Relaxed structures from a DFT study of an O vacancy near the interface of amorphous Al2O3 on amorphous InGaZnO4

They can include metastable forms and reference structures, such as a clean host or a free molecule. Learned potentials proposed many of the starting structures, and made any amorphous part.

A periodic cell (Al52Ga20In20O157Zn20, charge +2), relaxed in HSE06:
269
Lattice="11 0 0 0 11 0 0 0 25.6374" pbc="T T T"
O 7.542 9.385 0.277
O 0.226 9.842 0.26
Ga 8.242 3.712 0.374
In 2.54 3.878 0.455
Zn 6.812 0.142 0.599
Zn 3.466 0.504 0.651
O 5.632 7.178 0.707
Ga 5.62 5.264 1.042
In 10.894 6.064 1.023
In 3.504 7.463 1.122
O 1.344 7.625 1.146
In 9.38 9.001 1.098
O 5.776 3.124 1.168
O 8.958 5.259 1.209
O 3.767 5.324 1.35
O 3.24 9.787 1.588
O 2.954 2.159 1.692
O 9.011 2.637 1.688
Zn 10.923 2.794 1.669
O 0.312 0.86 1.789
Zn 1.382 9.567 1.863
O 0.952 4.415 2.12
O 5.68 0.15 2.284
Ga 5.684 1.962 2.515
O 9.802 7.436 2.531
O 8.801 10.39 2.638
O 6.342 5.487 2.801
Zn 8.512 5.782 3.053
O 4.193 7.715 3.133
Ga 10.36 0.177 3.203
In 4.193 9.893 3.43
Ga 2.766 2.025 3.501
Zn 8.72 2.76 3.563
O 0.469 9.632 3.609
Ga 1.696 4.871 3.715
O 7.058 1.844 3.798
O 4.559 2.595 3.867
Zn 5.004 4.592 3.959
O 1.259 6.612 4.034
In 6.045 7.288 4.009
Ga 10.87 7.843 3.98
O 2.89 0.396 4.253
In 7.436 10.789 4.291
O 10.052 1.399 4.535
O 1.607 3.12 4.536
O 9.31 4.35 4.509
O 5.925 9.373 4.578
O 3.28 5.103 4.708
O 7.893 6.84 4.787
Zn 3.087 7.132 4.754
Zn 1.645 10.195 5.174
O 6.288 4.069 5.318
O 3.138 8.989 5.309
Ga 5.859 2.284 5.361
Zn 10.712 3.224 5.449
O 8.831 10.037 5.624
O 10.545 7.816 5.741
O 5.045 6.964 5.882
In 7.944 5.035 5.995
O 6.61 0.784 6.091
In 2.723 3.889 6.496
In 4.849 8.944 6.534
O 4.407 2.516 6.601
In 8.704 8.215 6.626
In 9.854 0.448 6.703
O 0.73 4.517 6.806
Zn 0.111 6.35 6.843
O 0.729 10.525 6.803
O 9.825 2.507 7.096
Zn 3.28 1.023 7.238
O 9.008 6.209 7.378
O 6.936 8.857 7.64
Zn 4.921 6.376 7.712
O 1.554 7.377 7.738
O 4.35 10.601 7.717
O 7.105 4.076 7.836
O 4.002 4.749 7.912
O 2.024 2.219 7.952
Ga 0.919 9.091 7.988
In 6.498 10.97 8.041
Ga 5.31 3.431 8.077
O 8.547 0.356 8.472
O 10.156 8.819 8.533
In 8.263 2.493 8.617
In 0.264 3.369 8.631
O 4.469 8.119 8.57
O 6.067 1.885 8.799
Zn 8.197 5.539 9.068
O 2.049 10.01 9.216
O 6.172 6.101 9.303
Zn 2.055 6.466 9.323
Ga 3.835 9.597 9.514
Zn 1.578 0.845 9.563
O 10.796 1.512 9.61
O 9.414 4.037 9.586
In 6.513 8.186 9.659
O 1.652 4.431 9.881
O 5.682 10.136 9.982
O 4.647 3.545 10.245
Ga 10.017 7.986 10.169
O 8.328 7.191 10.303
Ga 4.962 5.343 10.499
O 0.457 6.943 10.544
In 9.453 0.296 10.571
O 3.537 6.535 10.568
O 7.983 1.837 10.71
Zn 5.97 1.95 10.718
Ga 2.852 3.352 10.897
O 2.18 1.686 11.252
O 9.79 9.432 11.361
O 3.536 9.33 11.549
In 9.295 3.15 11.629
In 1.11 5.482 11.833
Ga 4.355 7.517 11.971
O 5.56 5.94 12.141
Zn 7.656 6.438 12.124
O 6.018 8.448 12.085
Zn 5.309 10.339 12.11
O 5.251 1.24 12.281
O 0.083 3.715 12.323
O 2.88 4.421 12.382
O 10.189 1.119 12.486
O 8.182 4.652 12.454
Ga 1.039 1.434 12.747
Ga 2.373 9.159 13.139
Ga 9.879 9.011 13.181
O 8.402 7.837 13.34
O 3.266 7.436 13.406
O 0.617 8.347 13.443
Zn 4.383 4.837 13.467
O 1.691 10.871 13.587
Ga 6.011 1.972 13.749
O 7.854 2.193 13.785
O 0.446 5.699 13.768
Ga 6.778 8.526 13.886
O 5.918 3.796 13.979
Al 7.77 4.073 14.075
O 6.374 10.286 14.081
Al 0.093 4.014 14.171
O 0.944 2.43 14.282
Al 0.648 7.105 14.736
O 9.583 10.046 14.654
In 9.364 1.13 14.779
O 9.446 3.803 14.867
O 7.489 5.622 15.03
O 3.132 9.308 14.969
O 5.735 7.655 15.227
O 4.154 5.749 15.276
Al 3.668 7.585 15.272
O 5.375 1.472 15.425
Al 1.96 10.554 15.379
O 2.035 6.816 15.717
O 10.243 7.355 15.738
Al 6.254 10.961 15.708
O 3.121 3.433 15.758
Al 5.847 5.764 15.812
Al 1.451 2.529 16.037
O 0.739 4.27 15.983
Al 8.658 6.572 16.045
Al 2.498 5.08 16.058
O 7.886 0.364 16.25
O 2.296 1.008 16.235
Al 9.853 9.098 16.225
O 0.591 9.751 16.236
O 8.154 8.322 16.291
Al 4.637 2.808 16.397
O 10.555 1.909 16.465
Al 9.79 3.58 16.68
O 5.763 4.168 16.738
O 5.564 9.78 16.795
Al 6.519 8.251 16.941
O 8.957 5.192 17.171
O 8.079 2.872 17.262
O 3.968 7.716 17.264
O 6.68 6.426 17.354
Al 7.284 4.403 17.606
O 2.835 10.256 17.749
Al 7.903 1.211 17.789
O 2.529 5.236 17.828
O 4.325 2.018 17.92
Al 4.242 9.343 17.864
Al 1.116 9.675 17.93
O 1.574 2.602 18.001
Al 2.696 1.099 18.105
Al 2.73 6.915 18.293
O 10.139 9.173 18.281
O 10.37 3.564 18.462
O 1.377 8.029 18.451
O 6.488 0.579 18.643
Al 10.914 1.807 18.586
Al 1.176 4.32 18.64
O 9.334 0.866 18.742
O 6.722 8.517 18.717
O 0.871 0.211 18.774
O 0.166 5.81 18.857
Al 9.486 5.124 19.131
Al 10.719 7.521 19.12
Al 7.214 6.814 19.154
O 8.971 6.917 19.233
O 7.487 4.822 19.314
Al 5.141 1.579 19.464
Al 9.489 10.317 19.564
O 4.562 9.376 19.655
Al 6.381 10.002 19.791
O 3.362 0.973 19.867
O 3.432 6.759 19.917
O 0.451 1.905 20.373
O 1.833 4.227 20.361
O 5.96 6.421 20.373
O 6.018 2.854 20.463
O 8.014 10.164 20.464
Al 0.971 0.196 20.657
Al 4.831 7.786 20.747
Al 6.198 4.661 20.815
O 2.118 9.798 20.843
O 5.581 0.405 20.872
O 9.788 4.819 20.858
O 0.109 7.647 20.861
Al 3.775 10.568 20.903
Al 2.907 5.484 21.033
O 10.458 10.331 20.998
Al 1.183 2.99 21.481
O 6.18 8.825 21.465
Al 10.941 6.014 21.629
O 4.344 4.609 21.655
Al 1.677 8.22 21.734
Al 6.606 1.702 21.831
O 3.583 8.137 22.038
O 1.695 6.268 22.068
Al 7.591 9.645 22.105
O 8.29 2.334 22.277
O 7.271 4.836 22.309
Al 9.039 4.156 22.361
O 0.958 0.476 22.476
O 2.592 2.517 22.551
O 0.044 3.653 22.633
O 3.833 10.963 22.722
Al 10.596 10.239 22.813
Al 4.102 3.381 22.91
O 6.964 0.104 23
O 9.808 6.002 23.009
O 9.046 9.082 22.962
O 5.584 2.422 23.122
Al 2.411 0.858 23.283
O 0.753 8.855 23.255
Al 6.627 5.702 23.721
O 5.079 6.42 23.692
Al 9.257 7.475 23.743
Al 4.129 7.849 23.666
Al 5.313 10.794 23.689
Al 8.678 1.712 23.906
O 9.979 0.506 24.185
O 7.593 7.123 24.236
O 5.331 9.1 24.25
O 9.236 3.534 24.345
Al 0.031 3.785 24.351
O 4.031 3.448 24.688
O 2.798 7.983 24.789
O 2.076 0.485 24.936
Al 5.676 2.586 25.011
Al 1.02 8.367 24.996
O 0.962 5.032 25.14
O 5.12 0.766 25.186
O 7.45 1.878 25.202
O 6.668 4.584 25.155
O 10.247 7.625 25.212
Al 6.506 8.155 25.199
O 0.536 2.492 25.42
Al 0.381 0.665 25.519

A periodic cell (Al52Ga20In20O157Zn20), relaxed in HSE06:
269
Lattice="11 0 0 0 11 0 0 0 25.6374" pbc="T T T"
O 7.575 9.464 0.225
O 0.255 9.904 0.23
Ga 8.3 3.732 0.308
In 2.581 3.943 0.515
O 5.678 7.212 0.638
Zn 6.898 0.221 0.672
Zn 3.55 0.545 0.686
Ga 5.692 5.323 1.051
O 8.977 5.309 1.062
In 10.944 6.12 1.113
In 3.569 7.514 1.111
O 1.388 7.707 1.114
In 9.402 9.067 1.051
O 5.846 3.227 1.169
O 3.84 5.393 1.297
O 9.084 2.664 1.621
Zn 10.993 2.879 1.641
O 0.389 0.944 1.74
O 3.084 2.188 1.691
O 3.302 9.885 1.709
Zn 1.434 9.629 1.824
O 0.927 4.484 2.159
O 5.81 0.298 2.337
O 9.682 7.504 2.491
O 8.808 10.543 2.506
Ga 5.794 2.111 2.558
O 6.389 5.598 2.824
Zn 8.43 5.779 2.921
Ga 10.372 0.278 3.105
O 4.3 7.729 3.105
Ga 2.88 2.019 3.491
Zn 8.884 2.844 3.534
O 0.412 9.707 3.499
In 4.219 9.904 3.58
O 1.146 6.712 3.717
O 7.155 2.078 3.823
O 4.634 2.68 3.912
Zn 5.023 4.71 3.945
Ga 10.773 7.917 3.922
Ga 1.363 4.868 3.957
O 9.316 4.553 4.236
In 7.42 10.923 4.171
O 1.593 2.995 4.287
In 6.042 7.399 4.3
Zn 2.954 7.1 4.377
O 2.941 0.455 4.476
O 10.089 1.422 4.511
O 6.011 9.463 4.457
O 3.234 5.142 4.553
O 7.889 6.914 5.012
Zn 1.501 10.08 5.113
O 2.979 8.871 5.159
Ga 5.895 2.479 5.452
O 6.248 4.301 5.472
O 8.72 10.053 5.568
Zn 0.219 2.853 5.677
O 10.63 8.041 5.696
O 0.893 4.864 5.897
In 8.27 5.007 5.947
O 6.782 0.995 6.031
O 4.963 6.937 6.07
In 2.824 4.088 6.39
In 9.765 0.48 6.585
O 4.353 2.467 6.622
In 8.697 8.191 6.625
Zn 3.048 0.943 6.653
Zn 0.318 6.514 6.728
O 0.714 10.633 6.766
In 3.845 8.401 7.022
O 1.713 2.414 7.125
O 9.875 2.56 7.088
Zn 5.692 5.639 7.341
O 9.423 6.175 7.315
O 4.271 10.531 7.314
O 1.752 7.704 7.589
O 6.959 8.73 7.701
In 6.546 10.79 7.672
O 7.392 4.399 7.815
O 4.046 4.707 7.928
Ga 0.65 9.216 7.959
O 8.562 0.414 8.33
Ga 4.785 3.071 8.397
O 9.913 8.753 8.401
In 8.165 2.539 8.529
O 6.133 1.898 8.709
In 0.355 2.909 8.761
Zn 8.633 5.483 8.998
O 4.141 8.506 9.094
O 5.829 6.204 9.251
Ga 4.037 10.401 9.281
O 0.185 1.031 9.561
O 9.528 3.78 9.613
In 6.325 8.193 9.638
Zn 2.117 7.678 9.657
O 1.234 9.427 9.683
O 5.929 10.376 9.754
O 1.687 3.909 9.946
Zn 1.922 0.212 10.057
Ga 9.936 7.91 10.071
O 4.477 3.473 10.233
O 8.261 7.029 10.191
Ga 4.61 5.367 10.326
In 9.559 0.158 10.385
O 0.32 6.771 10.361
Zn 6.196 1.208 10.586
O 8.095 1.635 10.644
O 3.144 6.483 10.757
Ga 2.852 3.011 11.115
O 9.622 9.317 11.283
O 2.205 1.391 11.616
In 1.169 5.311 11.577
In 9.2 3.017 11.69
Zn 7.475 6.312 11.927
O 3.358 9.363 11.914
O 5.388 5.935 11.987
Ga 4.183 7.544 11.988
O 5.857 8.491 11.99
O 5.269 1.217 12.244
O 10.994 3.653 12.282
O 2.862 4.245 12.441
O 8.109 4.595 12.424
Zn 4.938 10.346 12.473
O 10.13 1.014 12.565
Ga 0.95 1.26 12.942
Ga 9.754 8.874 13.073
O 8.254 7.731 13.236
Ga 2.235 9.093 13.347
Zn 4.346 4.891 13.415
O 0.507 8.249 13.421
O 3.238 7.33 13.531
O 0.624 5.586 13.641
Ga 5.959 2.03 13.701
O 7.815 2.192 13.779
Ga 6.648 8.435 13.773
O 1.487 10.751 13.889
O 5.878 3.833 14.002
Al 0.08 3.983 14.081
Al 7.75 4.076 14.068
O 6.224 10.188 14.098
O 0.933 2.441 14.316
O 9.48 9.94 14.54
Al 0.64 6.954 14.648
In 9.322 1.053 14.732
O 9.438 3.84 14.836
O 7.447 5.571 15.066
O 3.051 9.216 15.123
O 5.72 7.601 15.24
O 4.112 5.681 15.348
Al 3.615 7.495 15.334
O 5.33 1.455 15.385
O 10.183 7.232 15.585
Al 1.892 10.441 15.63
Al 6.185 10.931 15.696
O 3.06 3.378 15.819
Al 5.809 5.692 15.84
O 1.954 6.755 15.763
O 0.671 4.24 16.045
Al 9.808 8.975 16.003
Al 1.387 2.495 16.064
Al 2.445 5.029 16.083
Al 8.628 6.488 16.058
O 7.836 0.307 16.213
O 2.226 0.979 16.315
O 10.498 1.864 16.427
Al 4.588 2.756 16.417
O 8.181 8.25 16.36
O 0.422 9.674 16.38
Al 9.799 3.56 16.654
O 5.73 4.101 16.786
O 5.517 9.747 16.809
Al 6.502 8.215 16.937
O 8.066 2.813 17.236
O 8.928 5.143 17.201
O 3.943 7.655 17.295
O 6.65 6.388 17.373
Al 7.274 4.329 17.619
O 2.707 10.156 17.723
Al 7.906 1.152 17.763
Al 4.168 9.302 17.849
O 4.28 1.925 17.928
O 2.505 5.195 17.855
Al 2.62 1.04 18.148
O 1.519 2.569 18.055
Al 0.961 9.579 18.092
Al 2.713 6.864 18.329
O 10.316 3.509 18.486
O 6.487 0.541 18.64
Al 1.145 4.295 18.648
O 1.359 7.939 18.559
O 10.193 9.095 18.611
Al 10.883 1.791 18.665
O 6.731 8.492 18.717
O 0.854 0.205 18.845
O 9.32 0.821 18.761
O 0.116 5.74 18.912
Al 9.451 5.045 19.209
Al 7.198 6.782 19.151
O 7.455 4.741 19.331
O 8.936 6.826 19.331
Al 10.687 7.436 19.288
Al 5.112 1.51 19.466
O 4.543 9.345 19.634
Al 9.479 10.314 19.67
Al 6.374 9.967 19.787
O 3.329 0.89 19.89
O 3.452 6.736 19.941
O 1.882 4.236 20.347
O 5.943 6.388 20.356
O 0.449 1.919 20.458
O 5.974 2.805 20.456
O 7.984 10.176 20.506
Al 0.968 0.2 20.73
Al 4.837 7.766 20.74
Al 6.148 4.625 20.79
O 5.563 0.356 20.873
O 9.763 4.7 20.941
O 2.058 9.758 20.86
Al 3.748 10.475 20.941
O 0.099 7.475 21.014
Al 2.946 5.475 21.058
O 10.429 10.394 21.105
Al 1.303 3 21.483
O 6.193 8.787 21.453
O 4.37 4.575 21.65
Al 6.589 1.667 21.814
Al 0.049 5.777 21.806
Al 1.657 8.168 21.773
O 3.606 8.232 22.013
Al 7.584 9.621 22.13
O 8.252 2.348 22.25
O 1.817 6.276 22.151
O 7.182 4.855 22.304
Al 8.869 4.198 22.392
O 0.998 0.47 22.545
O 2.686 2.456 22.516
O 0.432 3.975 22.633
O 3.861 10.936 22.753
Al 4.136 3.368 22.926
Al 10.603 10.243 22.882
O 6.987 0.112 22.999
O 9.05 9.077 22.989
O 5.599 2.392 23.13
O 9.775 5.936 23.08
Al 2.466 0.85 23.316
O 0.765 8.856 23.277
O 5.033 6.458 23.613
Al 4.148 7.924 23.642
Al 6.577 5.762 23.708
Al 5.348 10.846 23.722
Al 9.278 7.461 23.752
Al 8.694 1.722 23.863
O 9.989 0.532 24.185
O 9.317 3.532 24.2
O 7.582 7.163 24.193
O 5.372 9.142 24.233
Al 0.105 3.911 24.326
O 4.052 3.466 24.695
O 2.849 8.086 24.795
O 2.144 0.523 24.977
Al 5.713 2.646 25.022
Al 1.048 8.397 25.009
O 6.686 4.614 25.096
O 5.19 0.809 25.221
O 7.499 1.959 25.176
O 1.01 5.119 25.202
O 10.27 7.659 25.215
Al 6.553 8.223 25.183
O 0.582 2.561 25.348
Al 0.433 0.736 25.504

A periodic cell (Al52Ga20In20O157Zn20), relaxed in HSE06:
269
Lattice="11 0 0 0 11 0 0 0 25.6374" pbc="T T T"
O 7.562 9.45 0.214
O 0.259 9.897 0.207
Ga 8.3 3.749 0.295
In 2.569 3.937 0.485
O 5.669 7.197 0.649
Zn 6.933 0.226 0.664
Zn 3.546 0.56 0.682
Ga 5.679 5.307 1.044
In 9.397 9.063 1.023
O 8.949 5.327 1.083
In 10.924 6.121 1.128
In 3.548 7.485 1.109
O 1.373 7.702 1.124
O 5.83 3.229 1.155
O 3.827 5.372 1.289
O 9.091 2.681 1.6
Zn 0.004 2.882 1.623
O 0.388 0.945 1.71
O 3.047 2.199 1.679
O 3.296 9.909 1.712
Zn 1.429 9.635 1.802
O 0.906 4.496 2.18
O 5.846 0.316 2.343
O 8.783 10.579 2.417
O 9.673 7.529 2.504
Ga 5.82 2.133 2.556
O 6.36 5.578 2.829
Zn 8.424 5.812 2.948
Ga 10.341 0.285 3.051
O 4.229 7.706 3.1
Ga 2.861 2.041 3.477
Zn 8.884 2.885 3.504
O 0.397 9.725 3.481
In 4.203 9.887 3.574
O 7.168 2.12 3.831
O 1.115 6.735 3.769
O 4.617 2.692 3.878
Zn 4.981 4.702 3.949
Ga 10.755 7.956 3.938
Ga 1.353 4.888 3.967
In 7.349 10.909 4.08
In 6.003 7.343 4.247
O 1.602 3.018 4.323
O 9.335 4.569 4.253
O 10.105 1.464 4.434
Zn 2.926 7.114 4.427
O 6.005 9.386 4.372
O 2.941 0.472 4.457
O 3.209 5.156 4.583
O 7.88 6.887 4.944
Zn 1.52 10.121 5.057
O 2.985 8.893 5.191
Ga 5.835 2.463 5.424
O 8.75 10.056 5.382
O 6.219 4.285 5.48
Zn 0.207 2.925 5.688
O 10.614 8.091 5.731
O 6.471 0.827 5.866
O 0.877 4.896 5.925
In 8.258 5.003 5.944
O 4.943 6.922 6.055
In 9.755 0.536 6.39
In 2.791 4.111 6.437
In 8.628 8.236 6.505
Zn 2.991 0.971 6.614
O 4.293 2.492 6.611
Zn 0.27 6.532 6.733
O 0.685 10.685 6.688
O 9.851 2.601 7.035
In 3.924 8.434 7.032
O 1.673 2.415 7.167
Zn 5.684 5.617 7.321
O 9.36 6.278 7.321
O 4.109 10.557 7.411
O 1.739 7.71 7.595
O 6.892 8.721 7.551
In 6.398 10.788 7.646
O 7.387 4.391 7.793
Ga 0.704 9.278 7.874
O 8.428 0.496 7.974
O 4.052 4.705 7.961
Ga 4.747 3.026 8.398
In 8.124 2.547 8.521
O 10.002 8.958 8.569
O 6.077 1.806 8.655
In 0.273 2.819 8.785
Zn 8.616 5.47 8.99
O 4.32 8.566 9.119
O 5.906 6.196 9.229
O 1.815 9.691 9.345
Ga 3.769 10.382 9.403
O 10.778 0.965 9.629
O 9.505 3.78 9.584
Zn 2.19 7.657 9.578
In 6.435 8.184 9.609
O 6.891 10.225 9.845
O 1.679 3.818 9.91
In 9.017 10.8 9.913
Ga 9.979 7.89 10.137
O 4.497 3.454 10.224
O 8.337 7.012 10.21
Ga 4.677 5.354 10.306
Zn 1.342 0.209 10.376
O 0.464 6.88 10.363
Zn 6.135 1.025 10.542
O 8.039 1.604 10.545
O 3.197 6.477 10.7
Ga 2.87 2.97 11.089
O 9.832 9.37 11.284
In 1.222 5.298 11.531
O 2.104 1.39 11.644
In 9.204 2.834 11.675
O 3.268 9.351 11.896
O 5.425 5.935 11.966
Zn 7.517 6.246 11.963
Ga 4.182 7.542 11.971
O 5.793 8.526 12.013
O 5.235 1.208 12.23
O 10.967 3.69 12.155
O 2.891 4.239 12.383
O 8.161 4.515 12.401
Zn 4.874 10.343 12.475
O 10.148 1.171 12.857
Ga 0.973 1.31 13.12
Ga 9.761 8.904 13.071
O 8.241 7.762 13.168
Zn 4.344 4.908 13.406
Ga 2.221 9.078 13.384
O 3.256 7.305 13.52
O 0.509 8.24 13.451
O 0.646 5.564 13.634
Ga 5.934 2.035 13.687
O 7.778 2.188 13.826
Ga 6.635 8.453 13.752
Al 0.006 3.978 13.906
O 5.869 3.846 13.976
O 1.517 10.765 13.952
Al 7.762 4.051 14.055
O 6.207 10.201 14.095
O 1.062 2.645 14.344
O 9.467 9.912 14.558
Al 0.64 6.924 14.657
In 9.284 1.042 14.804
O 9.485 3.865 14.834
O 7.463 5.563 15.04
O 3.067 9.198 15.122
O 5.732 7.603 15.229
Al 3.639 7.482 15.331
O 5.313 1.458 15.38
O 4.133 5.678 15.354
O 10.182 7.196 15.589
Al 1.93 10.426 15.698
Al 6.172 10.936 15.692
Al 5.832 5.675 15.83
O 1.968 6.741 15.757
O 3.073 3.397 15.878
Al 9.82 8.943 16.003
Al 1.393 2.53 16.12
Al 2.484 5.043 16.139
Al 8.621 6.467 16.075
O 7.821 0.281 16.236
O 2.229 0.999 16.323
O 10.528 1.873 16.398
Al 4.595 2.748 16.435
O 0.7 4.26 16.386
O 8.192 8.232 16.369
O 0.43 9.651 16.393
Al 9.845 3.566 16.671
O 5.753 4.085 16.778
O 5.518 9.749 16.808
Al 6.507 8.215 16.929
O 8.078 2.777 17.226
O 8.917 5.115 17.205
O 3.957 7.661 17.299
O 6.66 6.386 17.357
Al 7.288 4.283 17.623
O 2.704 10.148 17.688
Al 7.908 1.131 17.783
O 4.292 1.908 17.941
O 2.588 5.218 17.902
Al 4.177 9.305 17.853
O 1.524 2.531 18.117
Al 0.951 9.562 18.108
Al 2.623 1.037 18.164
Al 2.743 6.883 18.357
O 10.281 3.472 18.527
Al 1.116 4.314 18.503
O 1.37 7.933 18.576
O 10.19 9.072 18.618
O 6.49 0.524 18.658
Al 10.891 1.784 18.729
O 6.73 8.485 18.714
O 9.332 0.797 18.765
O 0.858 0.179 18.872
O 0.089 5.738 18.859
Al 7.193 6.77 19.14
Al 9.448 5.026 19.216
O 7.445 4.717 19.33
O 8.925 6.809 19.343
Al 10.681 7.415 19.285
Al 5.113 1.488 19.48
O 4.545 9.338 19.637
Al 9.482 10.291 19.677
Al 6.378 9.953 19.793
O 3.34 0.859 19.896
O 3.458 6.757 19.972
O 1.836 4.261 20.31
O 5.944 6.378 20.35
O 0.437 1.885 20.504
O 5.972 2.788 20.462
O 7.987 10.164 20.515
Al 0.966 0.17 20.754
Al 6.143 4.611 20.779
Al 4.845 7.756 20.754
O 5.569 0.338 20.889
O 9.763 4.693 20.947
O 2.059 9.735 20.865
Al 2.931 5.459 21.034
O 0.106 7.443 21.008
Al 3.75 10.447 20.958
O 10.428 10.362 21.117
Al 1.304 3.021 21.449
O 6.2 8.771 21.461
O 4.36 4.561 21.63
Al 6.589 1.653 21.816
Al 0.062 5.756 21.807
Al 1.661 8.145 21.771
O 3.616 8.252 22.023
Al 7.585 9.613 22.139
O 1.834 6.269 22.159
O 8.249 2.341 22.251
O 7.174 4.846 22.297
Al 8.859 4.192 22.387
O 2.677 2.446 22.489
O 1 0.419 22.57
O 0.451 3.98 22.631
O 3.864 10.934 22.763
Al 4.13 3.354 22.905
Al 10.602 10.215 22.892
O 6.991 0.102 23.013
O 9.046 9.063 23.002
O 5.596 2.382 23.128
O 9.782 5.92 23.087
Al 2.466 0.85 23.311
O 0.754 8.816 23.277
O 5.026 6.451 23.616
Al 4.14 7.917 23.648
Al 6.57 5.754 23.698
Al 5.348 10.837 23.733
Al 9.274 7.444 23.752
Al 8.689 1.715 23.862
O 9.982 0.527 24.188
O 9.313 3.532 24.197
O 7.576 7.149 24.191
O 5.361 9.132 24.242
Al 0.098 3.923 24.315
O 4.044 3.457 24.677
O 2.841 8.069 24.803
O 2.149 0.536 24.975
Al 5.708 2.638 25.011
Al 1.04 8.376 25.006
O 6.684 4.608 25.088
O 5.194 0.805 25.23
O 7.497 1.958 25.176
O 0.992 5.126 25.213
O 10.259 7.645 25.221
Al 6.541 8.206 25.184
O 0.587 2.57 25.331
Al 0.433 0.737 25.481
